Relaxed structures from a DFT study of the aqueous cleavage of the Zr-O bond of Zr(OH)3-OZr(OH)3 (a cluster model of ZrO2) by HF with H3O⁺; 3 further explicit waters, its parts already together

They can include metastable forms and fragments. Learned potentials proposed many of the starting structures.

The reactants' complex (1 F, 16 H, 11 O and 2 Zr atoms, charge +1, singlet), relaxed in B3LYP-D4 in a continuum of water:
30
pbc="F F F"
O -1.413 -2.238 -0.222
Zr -1.507 -0.606 1.015
O -1.637 1.502 1.844
O -1.699 0.681 -0.858
O 0.463 -0.466 0.947
Zr 1.861 -0.173 -0.42
O 3.156 -0.451 -2.352
O 2.232 1.879 0.359
O 3.584 -0.71 0.434
F 0.19 2.999 1.11
O 1.049 -2.169 -1.132
O 0.708 0.839 -1.789
O -1.923 -1.356 2.795
O -3.813 -0.474 0.687
H 1.374 2.384 0.681
H -1.733 1.586 2.804
H -0.795 0.831 -1.303
H 3.877 -1.101 -2.368
H 2.896 1.962 1.061
H 4.519 -0.567 0.235
H 1.154 -2.426 -2.061
H -0.88 2.144 1.554
H 2.727 -0.492 -3.222
H 0.078 -2.307 -0.88
H -2.123 1.549 -0.774
H 0.96 1.493 -2.455
H -2.564 -1.29 3.514
H -2.143 -2.705 -0.652
H -4.192 0.093 -0.005
H -4.406 -0.408 1.453

The products' complex (1 F, 16 H, 11 O and 2 Zr atoms, charge +1, singlet), relaxed in B3LYP-D4 in a continuum of water:
30
pbc="F F F"
O -2.583 0.836 -0.523
Zr -1.995 -0.244 1.106
O -3.64 -0.583 2.138
O -0.699 1.26 1.584
O -1.379 -1.748 -0.102
Zr 1.493 0.71 -2.08
O -0.745 -1.255 2.76
O 1.064 -0.935 -0.65
O 3.368 0.551 -1.499
F 1.613 2.493 -2.965
O 1.538 -0.433 -3.71
O -0.753 0.653 -2.386
O 0.813 2.002 -0.364
O 1.843 -0.963 1.96
H -2.965 1.725 -0.472
H -3.95 -0.205 2.974
H -0.217 1.256 2.425
H 0.228 -1.229 2.565
H 1.453 -0.924 0.26
H 3.985 0.158 -0.87
H 0.226 1.706 0.414
H -1.462 0.758 -1.672
H 0.142 -1.313 -0.541
H 0.852 -0.636 -4.362
H 2.205 -0.118 2.275
H -1.107 0.036 -3.046
H 0.596 2.928 -0.548
H -1.464 -2.685 0.128
H 2.502 -1.631 2.21
H -0.961 -2.172 2.992

An intermediate (1 F, 16 H, 11 O and 2 Zr atoms, charge +1, singlet), relaxed in B3LYP-D4 in a continuum of water:
30
pbc="F F F"
O 1.434 1.578 1.63
Zr -0.531 1.297 1.204
O -0.571 2.21 -0.612
O -2.6 0.507 0.587
O 0.094 -0.644 0.466
Zr -0.197 -1.646 -1.434
O -0.921 -0.08 3.034
O 2.072 -1.61 -1.285
O -2.164 -1.144 -1.392
F -0.281 -3.377 -0.456
O 3.246 0.234 0.167
O 0.051 -2.404 -3.229
O -1.343 2.646 2.384
O 0.141 0.411 -2.346
H 1.771 2.278 2.207
H -1.323 2.73 -0.93
H -3.128 0.074 1.276
H -1.586 0.184 3.691
H 2.599 -1.74 -2.088
H -2.709 -0.986 -2.176
H 0.775 -1.052 1.023
H 3.903 -0.135 0.776
H -1.042 -1.032 2.887
H 2.602 0.735 0.741
H -2.532 -0.146 -0.182
H 0.552 -2.585 -4.033
H -1.764 2.829 3.233
H 2.536 -0.91 -0.725
H 1.028 0.602 -2.687
H -0.112 1.176 -1.733
